Relaxed structures: R-3c Ni3C(10-14) on Pm-3m ZrRu(110)

1 cell of Ni3C(10-14) on 2 of ZrRu(110), with [1-210] along [1-10]; the film is strained by +1.2% and −3.8% in the plane and +1.1% along its normal. The learned potential PET-MAD placed the film on the substrate, for up to three pairs of terminations. DFT then relaxed up to 6 Å on each side of the interface, with the rest of the substrate held and the rest of the film rigid, and the same atoms of each slab alone.

The interface (10 C, 30 Ni, 10 Ru and 10 Zr atoms), relaxed in r2SCAN+rVV10:
60
Lattice="0 4.602 0 -6.5082 0 0 0 0 35.84" pbc="T T F"
Zr -6.502 0 6.641
Zr -3.248 0 6.641
Ru -4.874 2.298 6.889
Ru -1.62 2.298 6.889
Zr -6.502 2.301 8.957
Zr -3.248 2.301 8.957
Ru -4.882 4.6 8.976
Ru -1.628 4.6 8.976
Zr -3.254 0 11.296
Zr 0 0 11.296
Ru -4.881 2.301 11.296
Ru -1.627 2.301 11.296
Zr -3.263 2.275 13.532
Ru -1.61 0.017 13.575
Zr -6.501 2.309 13.629
Ru -4.877 4.595 13.617
Ru -1.666 2.364 15.692
Ru -4.86 2.309 15.868
Zr -3.185 4.477 15.9
Zr -6.457 0.015 16.243
C -1.837 1.284 17.346
C -5.264 1.701 17.728
Ni -0.426 2.411 17.872
Ni -3.611 1.066 18.035
Ni -4.636 3.336 18.41
Ni -1.48 4.547 18.544
Ni -5.679 0.829 19.355
Ni -2.243 2.295 19.457
C -4.949 3.906 20.184
Ni -3.325 0.124 20.268
Ni -0.046 3.053 20.274
C -1.713 3.84 20.27
Ni -4.256 2.357 21.006
Ni -1.014 0.803 21.051
Ni -5.28 0.051 21.889
Ni -2.034 3.146 21.954
Ni -2.979 0.751 22.714
C -4.603 1.59 22.714
C -1.352 1.591 22.716
Ni -6.228 2.425 22.718
Ni -0.69 0.043 23.541
Ni -3.938 3.142 23.54
Ni -4.955 0.827 24.389
Ni -1.701 2.357 24.39
Ni -2.653 0.133 25.202
Ni -5.906 3.051 25.201
C -4.271 3.876 25.22
C -1.016 3.91 25.22
Ni -0.378 0.868 26.048
Ni -3.63 2.318 26.049
Ni -4.622 0.054 26.857
Ni -1.365 3.131 26.857
Ni -2.314 0.721 27.734
Ni -5.568 2.463 27.731
C -3.941 1.609 27.809
C -0.686 1.575 27.809
Ni -0.003 0.04 28.486
Ni -3.256 3.144 28.483
Ni -4.331 0.556 29.198
Ni -1.076 2.627 29.2

The strained slab of R-3c Ni3C(10-14) alone (10 C and 30 Ni atoms), relaxed in r2SCAN+rVV10:
40
Lattice="0 4.602 0 -6.5082 0 0 0 0 25.6" pbc="T T F"
C -1.996 1.528 7.087
C -5.25 1.661 7.087
Ni -3.655 0.877 7.213
Ni -0.401 2.312 7.213
Ni -1.293 0.037 7.871
Ni -4.547 3.15 7.872
Ni -5.601 0.826 8.712
Ni -2.346 2.362 8.713
C -4.934 3.888 9.538
C -1.679 3.903 9.537
Ni -3.307 0.127 9.575
Ni -0.052 3.061 9.576
Ni -1.003 0.847 10.366
Ni -4.255 2.343 10.365
Ni -5.28 0.038 11.233
Ni -2.022 3.15 11.233
Ni -2.984 0.755 12.043
C -4.607 1.594 12.043
C -1.357 1.595 12.045
Ni -6.232 2.429 12.047
Ni -0.694 0.047 12.87
Ni -3.942 3.146 12.869
Ni -4.959 0.831 13.718
Ni -1.705 2.36 13.719
Ni -2.657 0.137 14.531
Ni -5.91 3.055 14.53
C -4.276 3.879 14.549
C -1.021 3.914 14.549
Ni -0.382 0.872 15.377
Ni -3.634 2.321 15.378
Ni -4.627 0.058 16.186
Ni -1.37 3.135 16.186
Ni -2.318 0.725 17.062
C -3.945 1.612 17.137
C -0.691 1.579 17.138
Ni -5.573 2.467 17.06
Ni -0.007 0.044 17.815
Ni -3.261 3.148 17.812
Ni -4.336 0.56 18.527
Ni -1.081 2.631 18.529

The interface (10 C, 30 Ni, 10 Ru and 10 Zr atoms), relaxed in r2SCAN+rVV10:
60
Lattice="0 4.602 0 -6.5082 0 0 0 0 35.84" pbc="T T F"
Zr -6.502 0 6.765
Zr -3.248 0 6.765
Ru -4.874 2.298 7.014
Ru -1.62 2.298 7.014
Zr -6.502 2.301 9.081
Zr -3.248 2.301 9.081
Ru -4.882 4.6 9.101
Ru -1.628 4.6 9.101
Zr -3.254 0 11.42
Zr 0 0 11.42
Ru -4.881 2.301 11.42
Ru -1.627 2.301 11.42
Ru -4.872 0.008 13.697
Zr -3.258 2.277 13.717
Zr -0.004 2.326 13.715
Ru -1.618 4.595 13.698
Ru -1.645 2.245 15.887
Ru -4.901 2.36 15.887
Zr -6.415 0.133 16.109
Zr -3.16 4.47 16.112
Ni -3.68 1.712 17.877
Ni -0.429 2.901 17.88
Ni -1.453 0.804 18.364
Ni -4.708 3.808 18.367
C -3.133 0.093 18.53
C -6.386 4.521 18.53
Ni -5.634 1.45 19.307
Ni -2.381 3.165 19.308
Ni -3.394 0.752 20.235
Ni -0.141 3.864 20.236
Ni -1.104 1.482 20.963
C -5.971 2.283 20.976
C -2.716 2.332 20.976
Ni -4.358 3.132 20.963
Ni -5.311 0.75 21.816
Ni -2.059 3.866 21.817
Ni -3.063 1.566 22.671
Ni -6.321 3.049 22.67
C -5.653 0.006 23.486
C -2.403 0.007 23.488
Ni -0.77 0.841 23.49
Ni -4.03 3.769 23.486
Ni -4.988 1.558 24.312
Ni -1.74 3.061 24.313
Ni -2.748 0.77 25.166
Ni -6.002 3.846 25.165
Ni -0.45 1.481 25.974
C -5.326 2.3 25.996
C -2.071 2.316 25.997
Ni -3.704 3.137 25.975
Ni -4.685 0.727 26.782
Ni -1.431 3.891 26.782
Ni -2.398 1.533 27.686
Ni -5.653 3.086 27.686
Ni -0.134 0.811 28.446
Ni -3.388 3.81 28.447
C -5.015 0.01 28.558
C -1.76 0.007 28.56
Ni -4.34 1.584 29.071
Ni -1.085 3.035 29.074

The strained slab of R-3c Ni3C(10-14) alone (10 C and 30 Ni atoms), relaxed in r2SCAN+rVV10:
40
Lattice="0 4.602 0 -6.5082 0 0 0 0 25.6" pbc="T T F"
Ni -3.729 1.573 7.203
Ni -0.475 3.047 7.203
C -6.308 0.013 7.704
C -3.053 0.005 7.703
Ni -1.427 0.802 7.867
Ni -4.681 3.818 7.867
Ni -5.676 1.539 8.599
Ni -2.422 3.081 8.599
Ni -3.365 0.714 9.512
Ni -0.111 3.905 9.512
Ni -1.107 1.483 10.323
C -5.999 2.326 10.289
C -2.744 2.294 10.289
Ni -4.361 3.136 10.322
Ni -5.311 0.776 11.114
Ni -2.059 3.844 11.115
Ni -3.066 1.559 11.989
Ni -6.324 3.06 11.989
C -5.648 0.008 12.793
C -2.398 0.009 12.796
Ni -0.765 0.843 12.797
Ni -4.025 3.771 12.793
Ni -4.984 1.56 13.62
Ni -1.735 3.063 13.62
Ni -2.744 0.772 14.473
Ni -5.997 3.848 14.473
Ni -0.445 1.483 15.281
C -5.321 2.302 15.303
C -2.067 2.318 15.304
Ni -3.699 3.139 15.282
Ni -4.68 0.729 16.089
Ni -1.426 3.893 16.089
Ni -2.394 1.535 16.993
Ni -5.649 3.087 16.993
Ni -0.129 0.812 17.753
Ni -3.383 3.812 17.754
C -5.011 0.012 17.865
C -1.756 0.009 17.867
Ni -4.335 1.586 18.378
Ni -1.08 3.037 18.381

The interface (10 C, 30 Ni, 10 Ru and 10 Zr atoms), relaxed in r2SCAN+rVV10:
60
Lattice="0 4.602 0 -6.5082 0 0 0 0 35.84" pbc="T T F"
Zr -6.502 0 6.679
Zr -3.248 0 6.679
Ru -4.874 2.298 6.927
Ru -1.62 2.298 6.927
Zr -6.502 2.301 8.995
Zr -3.248 2.301 8.995
Ru -4.882 4.6 9.014
Ru -1.628 4.6 9.014
Zr -3.254 0 11.333
Zr 0 0 11.333
Ru -4.881 2.301 11.333
Ru -1.627 2.301 11.333
Ru -1.613 0.011 13.616
Zr -6.506 2.266 13.623
Zr -3.252 2.337 13.622
Ru -4.867 4.591 13.616
Ru -4.887 2.217 15.797
Ru -1.635 2.387 15.799
Zr -3.094 0.215 16.051
Zr -6.348 4.388 16.056
Ni -0.265 1.707 17.618
Ni -3.526 2.905 17.62
Ni -4.595 0.662 18.28
Ni -1.344 3.946 18.28
Ni -2.304 1.432 19.155
C -4.001 2.187 19.218
C -0.747 2.422 19.215
Ni -5.558 3.179 19.157
Ni -0.039 0.8 19.998
Ni -3.294 3.81 20
Ni -4.292 1.538 20.899
Ni -1.037 3.072 20.897
C -0.354 0.03 21.672
Ni -1.995 0.838 21.687
Ni -5.249 3.771 21.686
C -3.609 4.581 21.675
Ni -6.201 1.562 22.504
Ni -2.944 3.049 22.503
Ni -3.963 0.754 23.36
Ni -0.698 3.853 23.357
Ni -1.669 1.468 24.181
C -3.293 2.307 24.181
C -0.043 2.307 24.184
Ni -4.918 3.142 24.186
Ni -5.878 0.757 24.997
Ni -2.622 3.858 24.997
Ni -3.644 1.553 25.858
Ni -0.391 3.062 25.859
C -6.225 0.009 26.68
C -2.972 0.003 26.682
Ni -1.347 0.849 26.65
Ni -4.6 3.766 26.651
Ni -5.553 1.535 27.535
Ni -2.296 3.081 27.537
Ni -3.347 0.742 28.356
Ni -0.091 3.873 28.353
Ni -0.999 1.573 29.037
Ni -4.253 3.041 29.036
C -2.659 2.24 29.154
C -5.914 2.376 29.154

The strained slab of R-3c Ni3C(10-14) alone (10 C and 30 Ni atoms), relaxed in r2SCAN+rVV10:
40
Lattice="0 4.602 0 -6.5082 0 0 0 0 25.6" pbc="T T F"
Ni -0.301 1.257 7.067
Ni -3.553 3.362 7.069
Ni -4.626 0.778 7.782
Ni -1.369 3.838 7.781
C -3.917 2.294 8.447
C -0.664 2.321 8.448
Ni -2.301 1.433 8.546
Ni -5.555 3.18 8.548
Ni -6.502 0.76 9.415
Ni -3.248 3.854 9.416
Ni -4.24 1.585 10.222
Ni -0.987 3.028 10.222
C -3.606 0.029 11.055
Ni -1.967 0.849 11.078
Ni -5.22 3.763 11.076
C -0.351 4.585 11.052
Ni -6.172 1.541 11.876
Ni -2.916 3.073 11.875
Ni -3.935 0.755 12.734
Ni -0.67 3.854 12.731
Ni -1.642 1.469 13.556
C -3.265 2.308 13.556
C -0.015 2.309 13.558
Ni -4.89 3.143 13.56
Ni -5.85 0.758 14.372
Ni -2.594 3.859 14.371
Ni -3.616 1.555 15.233
Ni -0.364 3.063 15.233
Ni -1.319 0.85 16.025
Ni -4.572 3.767 16.025
C -6.197 0.011 16.055
C -2.944 0.004 16.057
Ni -5.525 1.537 16.909
Ni -2.268 3.082 16.912
Ni -3.319 0.744 17.731
Ni -0.063 3.874 17.728
Ni -0.971 1.575 18.411
Ni -4.225 3.042 18.41
C -2.631 2.241 18.528
C -5.886 2.377 18.529
